Relaxed structures: Im-3m Ta(110) on P42/m PdS(110)

8 cells of Ta(110) on 1 of PdS(110), with [001] along [001]; the film is strained by +0.4% and −2.1% in the plane and +0.9% along its normal. The learned potential PET-MAD placed the film on the substrate, for up to three pairs of terminations. DFT then relaxed up to 6 Å on each side of the interface, with the rest of the substrate held and the rest of the film rigid, and the same atoms of each slab alone.

The interface (40 Pd, 40 S and 40 Ta atoms), relaxed in r2SCAN+rVV10:
120
Lattice="6.6154 0 0 0 9.1186 0 0 0 46.08" pbc="T T F"
S 1.57 5.088 6.542
S 5.042 5.089 6.544
Pd 6.613 3.591 7.587
Pd 0 6.391 7.565
Pd 3.306 5.82 7.915
S 1.782 2.259 8.176
S 4.829 2.256 8.175
Pd 1.551 0.109 8.892
Pd 5.061 0.109 8.893
S 1.702 6.943 9.279
S 4.913 6.941 9.276
Pd 3.307 3.315 9.63
Pd 6.615 5.561 10.162
S 1.547 4.033 11.047
S 5.066 4.033 11.045
S 1.503 0.569 11.126
S 5.111 0.567 11.127
Pd 6.615 2.309 11.056
Pd 3.308 6.835 11.052
Pd 0 8.156 12.094
Pd 3.308 1.248 12.38
S 1.793 6.844 12.822
S 4.823 6.844 12.822
Pd 1.654 4.559 13.343
Pd 4.962 4.559 13.343
S 1.793 2.275 13.864
S 4.823 2.275 13.864
Pd 3.308 7.87 14.305
Pd 0 0.963 14.591
Pd 3.308 2.28 15.622
S 1.515 5.08 15.627
S 5.1 5.08 15.627
Pd 0 6.839 15.622
S 1.515 8.598 15.618
S 5.1 8.598 15.618
Pd 0 3.597 16.654
Pd 3.308 5.808 16.94
S 1.793 2.284 17.381
S 4.823 2.284 17.381
Pd 1.654 0 17.902
Pd 4.962 0 17.902
S 1.793 6.834 18.423
S 4.823 6.834 18.423
Pd 3.308 3.311 18.865
Pd 0 5.522 19.15
S 1.515 0.521 20.187
S 5.1 0.521 20.187
Pd 0 2.28 20.182
S 1.515 4.038 20.177
S 5.1 4.038 20.177
Pd 3.308 6.839 20.182
Pd 0 8.156 21.213
Pd 3.308 1.248 21.499
S 1.793 6.844 21.941
S 4.823 6.844 21.941
Pd 1.654 4.559 22.461
Pd 4.962 4.559 22.461
S 1.793 2.275 22.982
S 4.823 2.275 22.982
Pd 3.308 7.87 23.424
Pd 6.615 0.931 23.718
Pd 3.316 2.293 24.71
S 1.494 5.12 24.734
S 5.032 5.113 24.788
S 1.523 8.578 24.8
S 5.054 8.619 24.798
Pd 6.581 6.875 24.865
Pd 6.606 3.594 25.629
Pd 3.252 4.908 26.293
S 1.766 2.33 26.404
S 4.852 2.365 26.443
Pd 1.353 0.211 27.079
Pd 4.97 0.205 27.06
Pd 5.179 6.595 27.2
Pd 3.326 2.055 28.42
Pd 0.101 2.193 28.399
S 0.311 7.654 28.475
S 3.445 7.69 28.492
S 1.893 4.851 28.604
S 5.142 4.699 28.667
Ta 1.86 6.841 30.249
Ta 5.153 6.834 30.233
Ta 0.126 0.081 30.321
Ta 3.521 0.075 30.344
Ta 5.109 2.318 30.436
Ta 0.207 4.526 30.385
Ta 3.475 4.51 30.413
Ta 1.791 2.287 30.466
Ta 0.165 2.267 32.727
Ta 3.476 2.263 32.734
Ta 1.826 4.592 32.728
Ta 5.138 4.594 32.724
Ta 0.172 6.87 32.654
Ta 3.492 6.877 32.657
Ta 1.819 9.116 32.703
Ta 5.14 9.117 32.717
Ta 0.17 0.012 35.042
Ta 3.477 0.012 35.042
Ta 1.824 2.292 35.042
Ta 5.131 2.292 35.042
Ta 0.17 4.572 35.042
Ta 3.477 4.572 35.042
Ta 1.824 6.851 35.042
Ta 5.131 6.851 35.042
Ta 1.823 0.014 37.42
Ta 5.13 0.014 37.42
Ta 0.169 2.294 37.42
Ta 3.477 2.294 37.42
Ta 1.823 4.573 37.42
Ta 5.13 4.573 37.42
Ta 0.169 6.853 37.42
Ta 3.477 6.853 37.42
Ta 0.165 0.013 39.643
Ta 3.473 0.013 39.643
Ta 1.819 2.292 39.643
Ta 5.127 2.292 39.643
Ta 0.165 4.572 39.643
Ta 3.473 4.572 39.643
Ta 1.819 6.851 39.643
Ta 5.127 6.851 39.643

The slab of P42/m PdS(110) alone (40 Pd and 40 S atoms), relaxed in r2SCAN+rVV10:
80
Lattice="6.6154 0 0 0 9.1186 0 0 0 35.84" pbc="T T F"
S 1.57 5.088 6.516
S 5.042 5.089 6.518
Pd 0 6.391 7.54
Pd 6.613 3.591 7.561
Pd 3.306 5.82 7.889
S 1.782 2.259 8.15
S 4.829 2.256 8.149
Pd 1.551 0.109 8.866
Pd 5.061 0.109 8.867
S 1.702 6.943 9.253
S 4.913 6.941 9.25
Pd 3.307 3.315 9.604
Pd 6.615 5.561 10.137
Pd 6.615 2.309 11.03
S 1.547 4.033 11.021
S 5.066 4.033 11.019
Pd 3.308 6.835 11.026
S 1.503 0.569 11.101
S 5.111 0.567 11.101
Pd 0 8.156 12.069
Pd 3.308 1.248 12.354
S 1.793 6.844 12.796
S 4.823 6.844 12.796
Pd 1.654 4.559 13.317
Pd 4.962 4.559 13.317
S 1.793 2.275 13.838
S 4.823 2.275 13.838
Pd 3.308 7.87 14.28
Pd 0 0.963 14.565
Pd 3.308 2.28 15.597
S 1.515 5.08 15.601
S 5.1 5.08 15.601
Pd 0 6.839 15.597
S 1.515 8.598 15.592
S 5.1 8.598 15.592
Pd 0 3.597 16.628
Pd 3.308 5.808 16.914
S 1.793 2.284 17.355
S 4.823 2.284 17.355
Pd 1.654 0 17.876
Pd 4.962 0 17.876
S 1.793 6.834 18.397
S 4.823 6.834 18.397
Pd 3.308 3.311 18.839
Pd 0 5.522 19.125
S 1.515 0.521 20.161
S 5.1 0.521 20.161
Pd 0 2.28 20.156
S 1.515 4.038 20.151
S 5.1 4.038 20.151
Pd 3.308 6.839 20.156
Pd 0 8.156 21.187
Pd 3.308 1.248 21.473
S 1.793 6.844 21.915
S 4.823 6.844 21.915
Pd 1.654 4.559 22.436
Pd 4.962 4.559 22.436
S 1.793 2.275 22.956
S 4.823 2.275 22.956
Pd 3.308 7.87 23.398
Pd 0 0.954 23.645
Pd 3.308 2.273 24.745
S 1.518 5.055 24.715
S 5.097 5.055 24.716
Pd 0 6.807 24.704
S 1.493 8.576 24.653
S 5.123 8.576 24.653
Pd 0 3.565 25.759
Pd 3.308 5.841 25.99
S 1.748 2.216 26.489
S 4.867 2.216 26.489
Pd 1.577 9.074 26.882
Pd 5.039 9.074 26.882
S 1.732 6.83 27.473
S 4.883 6.83 27.473
Pd 3.308 3.154 27.964
Pd 0 5.405 28.178
Pd 3.308 5.892 28.907
S 1.714 4.249 29.324
S 4.901 4.249 29.324

The strained slab of Im-3m Ta(110) alone (40 Ta atoms), relaxed in r2SCAN+rVV10:
40
Lattice="6.6154 0 0 0 9.1186 0 0 0 22.4" pbc="T T F"
Ta 3.295 0.071 6.615
Ta 6.603 0.071 6.615
Ta 1.641 2.35 6.615
Ta 4.949 2.35 6.615
Ta 3.295 4.63 6.615
Ta 6.603 4.63 6.615
Ta 1.642 6.91 6.615
Ta 4.949 6.91 6.615
Ta 1.641 0.071 8.865
Ta 4.949 0.071 8.865
Ta 3.295 2.35 8.865
Ta 6.603 2.35 8.865
Ta 1.641 4.63 8.865
Ta 4.949 4.63 8.865
Ta 3.295 6.91 8.865
Ta 6.603 6.91 8.865
Ta 3.295 0.071 11.201
Ta 6.603 0.071 11.201
Ta 1.641 2.35 11.201
Ta 4.949 2.35 11.201
Ta 3.295 4.63 11.201
Ta 6.603 4.63 11.201
Ta 1.641 6.91 11.201
Ta 4.949 6.91 11.201
Ta 1.64 0.072 13.579
Ta 4.948 0.072 13.579
Ta 3.294 2.352 13.579
Ta 6.602 2.352 13.579
Ta 1.64 4.632 13.579
Ta 4.948 4.632 13.579
Ta 3.294 6.911 13.579
Ta 6.602 6.911 13.579
Ta 3.291 0.071 15.802
Ta 6.598 0.071 15.802
Ta 1.637 2.35 15.802
Ta 4.944 2.35 15.802
Ta 3.291 4.63 15.802
Ta 6.598 4.63 15.802
Ta 1.637 6.91 15.802
Ta 4.944 6.91 15.802
